Relaxed surfaces of PbMg3Ti4O12 (R-3)

Miller indices refer to the conventional cell with roughly a = 5.1 Å, c = 63.1 Å. A slab's termination, or an adsorbate's site, needn't be the most stable one. Unless it was free, the lattice is the bulk crystal's, which may come from another functional.

A (0001) slab (6 Mg, 24 O, 2 Pb and 8 Ti atoms), relaxed in r2SCAN:
40
Lattice="5.0744 0 0 -2.5372 4.3946 0 0 0 33.1428" pbc="T T F"
Pb 0 0 7.348
O 1.852 0.037 8.556
O 4.116 1.586 8.556
O 1.643 2.772 8.556
Ti 0 2.93 9.412
Ti 2.537 1.465 9.883
O 0.875 1.633 10.758
O -1.561 2.82 10.758
O 0.686 4.336 10.758
Mg 0 0 11.652
Mg 0 2.93 12.278
O 1.547 0.092 13.159
O 4.221 1.294 13.159
O 1.843 3.009 13.159
Ti 2.537 1.465 13.945
Ti 0 0 14.582
O 3.391 0.17 15.371
O 0.989 1.373 15.371
O 3.232 2.852 15.371
Mg 0 2.93 16.274
Mg 2.537 1.465 16.869
O -0.694 1.542 17.772
O 1.549 3.022 17.772
O -0.854 4.225 17.772
Ti 0 0 18.561
Ti 0 2.93 19.198
O 0.694 1.386 19.984
O -1.684 3.1 19.984
O 0.99 4.303 19.984
Mg 2.537 1.465 20.865
Mg 0 0 21.49
O 1.852 0.059 22.385
O 4.098 1.574 22.385
O 1.662 2.762 22.385
Ti 0 2.93 23.26
Ti 2.537 1.465 23.731
O 0.894 1.623 24.587
O -1.579 2.809 24.587
O 0.685 4.357 24.587
Pb 0 0 25.795
